Relaxed structures: P42/mnm TaO2(110) on Fm-3m TaN(100)

5 cells of TaO2(110) on 10 of TaN(100), with [1-10] along [01-3]; the film is strained by −0.8% and −2.7% in the plane and +1.1% along its normal. The learned potential PET-MAD placed the film on the substrate, for up to three pairs of terminations. DFT then relaxed up to 6 Å on each side of the interface, with the rest of the substrate held and the rest of the film rigid, and the same atoms of each slab alone.

The slab of Fm-3m TaN(100) alone (60 N and 60 Ta atoms), relaxed in r2SCAN+rVV10:
120
Lattice="3.1032 6.2063 0 -12.4126 6.2063 0 0 0 25.6" pbc="T T F"
N -3.381 3.003 7.029
N -0.277 3.003 7.029
N -9.587 6.106 7.029
N -6.484 6.106 7.029
N -3.381 6.106 7.029
N -0.277 6.106 7.029
N 2.826 6.106 7.029
N -9.587 9.209 7.029
N -6.484 9.209 7.029
N -3.381 9.209 7.029
Ta -1.831 1.448 7.39
Ta -8.037 4.551 7.39
Ta -4.934 4.551 7.39
Ta -1.831 4.551 7.39
Ta 1.273 4.551 7.39
Ta -11.14 7.654 7.39
Ta -8.037 7.654 7.39
Ta -4.934 7.654 7.39
Ta -1.831 7.654 7.39
Ta -8.037 10.757 7.39
Ta -3.341 3.025 9.315
Ta -0.238 3.025 9.315
Ta -9.547 6.128 9.315
Ta -6.444 6.128 9.315
Ta -3.341 6.128 9.315
Ta -0.238 6.128 9.315
Ta 2.865 6.128 9.315
Ta -9.547 9.231 9.315
Ta -6.444 9.231 9.315
Ta -3.341 9.231 9.315
N -1.789 1.476 9.566
N -7.995 4.58 9.566
N -4.892 4.58 9.566
N -1.789 4.579 9.566
N 1.314 4.579 9.566
N -11.098 7.683 9.566
N -7.995 7.683 9.566
N -4.892 7.683 9.566
N -1.789 7.683 9.566
N -7.995 10.786 9.566
N -3.404 3.011 11.57
N -0.301 3.011 11.57
N -9.61 6.114 11.57
N -6.507 6.114 11.57
N -3.404 6.114 11.57
N -0.301 6.114 11.57
N 2.802 6.114 11.57
N -9.61 9.217 11.57
N -6.507 9.217 11.57
N -3.404 9.217 11.57
Ta -1.844 1.462 11.781
Ta -8.05 4.565 11.781
Ta -4.947 4.565 11.781
Ta -1.844 4.565 11.781
Ta 1.259 4.565 11.781
Ta -11.154 7.668 11.781
Ta -8.05 7.668 11.781
Ta -4.947 7.668 11.781
Ta -1.844 7.668 11.781
Ta -8.05 10.771 11.781
Ta -3.042 3.127 13.743
Ta 0.061 3.132 13.748
Ta -12.351 6.234 13.744
Ta -6.144 6.229 13.742
Ta -3.041 6.239 13.746
Ta 0.062 6.227 13.749
Ta -9.247 9.332 13.746
Ta -6.144 9.343 13.745
Ta -6.145 3.125 13.752
Ta -9.249 6.231 13.751
N -1.504 1.575 14.048
N -4.604 4.678 14.046
N -1.51 4.681 14.048
N 1.604 4.676 14.05
N -7.705 7.78 14.044
N -4.615 7.783 14.048
N -7.71 4.679 14.056
N -10.817 7.784 14.052
N -1.501 7.78 14.056
N -7.715 10.885 14.052
N -3.144 3.083 16.011
N -0.045 3.11 16.02
N -9.354 6.199 16.028
N -6.242 6.162 16.009
N -3.14 6.218 16.019
N -0.032 6.163 16.027
N 3.063 6.203 16.016
N -9.338 9.257 16.019
N -6.24 9.318 16.018
N -3.144 9.281 16.031
Ta -1.599 1.541 16.244
Ta -4.681 4.644 16.243
Ta -1.622 4.638 16.246
Ta 1.542 4.633 16.248
Ta -7.765 7.738 16.241
Ta -4.73 7.729 16.244
Ta -7.822 10.839 16.246
Ta -7.794 4.651 16.257
Ta -1.57 7.745 16.256
Ta -10.919 7.754 16.251
Ta -6.196 3.116 18.182
Ta -3.096 3.113 18.181
Ta 0.026 3.116 18.178
Ta -12.385 6.228 18.182
Ta -9.3 6.208 18.181
Ta -6.202 6.217 18.178
Ta -3.065 6.238 18.18
Ta 0.005 6.228 18.182
Ta -9.306 9.332 18.181
Ta -6.176 9.35 18.181
N -1.536 1.566 18.567
N -7.737 4.673 18.599
N -4.637 4.677 18.559
N -1.538 4.66 18.566
N 1.557 4.681 18.573
N -10.839 7.77 18.584
N -7.749 7.78 18.551
N -4.651 7.767 18.561
N -1.54 7.782 18.601
N -7.753 10.869 18.581

The strained slab of P42/mnm TaO2(110) alone (80 O and 40 Ta atoms), relaxed in r2SCAN+rVV10:
120
Lattice="3.1032 6.2063 0 -12.4126 6.2063 0 0 0 26.88" pbc="T T F"
O -5.747 9.368 6.474
O -8.186 10.585 6.473
O 1.787 5.633 6.684
O -3.28 8.166 6.693
O -0.752 6.895 6.757
O -0.433 4.427 7.839
O -9.129 5.653 7.787
O -2.916 5.669 7.844
O -7.882 8.147 7.832
O -1.702 1.893 7.872
O -4.182 3.133 7.875
O -6.651 4.381 7.898
Ta 0.573 6.215 7.917
O -11.634 6.872 7.896
O -5.385 6.909 7.899
Ta -2.083 7.544 7.925
Ta -4.699 8.863 7.9
O -10.371 9.402 7.896
Ta -9.219 11.123 7.901
Ta -6.952 10.012 8.029
Ta -2.306 3.782 8.331
Ta -7.281 6.281 8.323
Ta -9.736 7.509 8.322
Ta 0.173 2.545 8.352
Ta -4.785 5.024 8.354
O 1.692 5.657 9.489
O -0.759 6.873 9.479
O -3.206 8.106 9.498
O -5.695 9.36 9.623
O -8.225 10.624 9.624
O 0.185 2.547 10.204
O -2.3 3.8 10.186
O -4.788 5.033 10.205
O -7.279 6.268 10.178
O -9.749 7.503 10.177
Ta 1.713 5.655 11.54
Ta -0.738 6.879 11.513
Ta -3.235 8.129 11.539
O -1.964 1.434 11.621
O -4.394 2.637 11.625
O -6.852 3.882 11.617
O -0.217 4.925 11.641
O -2.64 6.148 11.642
O -11.908 6.404 11.628
O -5.113 7.366 11.623
Ta -5.651 9.337 11.617
O -10.161 9.895 11.635
Ta -8.269 10.646 11.617
O -9.416 5.086 11.658
Ta -8.514 6.889 11.745
O -7.614 8.691 11.659
Ta -1.069 3.168 11.769
Ta -3.539 4.403 11.768
Ta -6.065 5.665 11.772
Ta -10.963 8.114 11.77
O 0.176 2.542 13.239
O -2.307 3.783 13.239
O -4.789 5.024 13.239
O -7.272 6.266 13.239
O -9.754 7.507 13.239
O 1.729 5.648 13.707
O -0.754 6.889 13.707
O -3.236 8.131 13.707
O -5.719 9.372 13.707
O -8.201 10.613 13.707
Ta 0.486 6.264 15.182
Ta -1.997 7.505 15.182
Ta -4.479 8.746 15.182
Ta -6.962 9.988 15.182
Ta -9.444 11.229 15.182
Ta 0.176 2.54 15.262
Ta -2.307 3.781 15.262
Ta -4.79 5.022 15.262
Ta -7.272 6.264 15.262
Ta -9.755 7.505 15.262
O -1.737 1.817 15.366
O -4.22 3.058 15.366
O -6.703 4.299 15.366
O -0.395 4.507 15.354
O -9.185 5.541 15.366
O -2.878 5.748 15.354
O -11.668 6.782 15.366
O -5.36 6.989 15.354
O -7.843 8.231 15.354
O -10.325 9.472 15.354
O 1.723 5.638 16.757
O -0.76 6.88 16.757
O -3.242 8.121 16.757
O -5.725 9.362 16.757
O -8.207 10.603 16.757
O 0.181 2.545 17.431
O -2.301 3.787 17.431
O -4.784 5.028 17.431
O -7.266 6.269 17.431
O -9.749 7.511 17.431
Ta 1.742 5.647 18.597
Ta -0.741 6.888 18.597
Ta -3.223 8.129 18.597
Ta -5.706 9.37 18.597
Ta -8.188 10.612 18.597
Ta -1.059 3.169 18.942
Ta -3.541 4.41 18.942
Ta -6.024 5.652 18.942
Ta -8.506 6.893 18.942
Ta -10.989 8.134 18.942
O -1.979 1.319 19.086
O -4.461 2.561 19.086
O -6.944 3.802 19.086
O -9.426 5.043 19.086
O -0.132 5.011 19.08
O -11.909 6.284 19.086
O -2.615 6.252 19.08
O -5.097 7.494 19.08
O -7.58 8.735 19.08
O -10.062 9.976 19.08
O 0.185 2.551 20.236
O -2.298 3.792 20.236
O -4.78 5.034 20.236
O -7.263 6.275 20.236
O -9.745 7.516 20.236
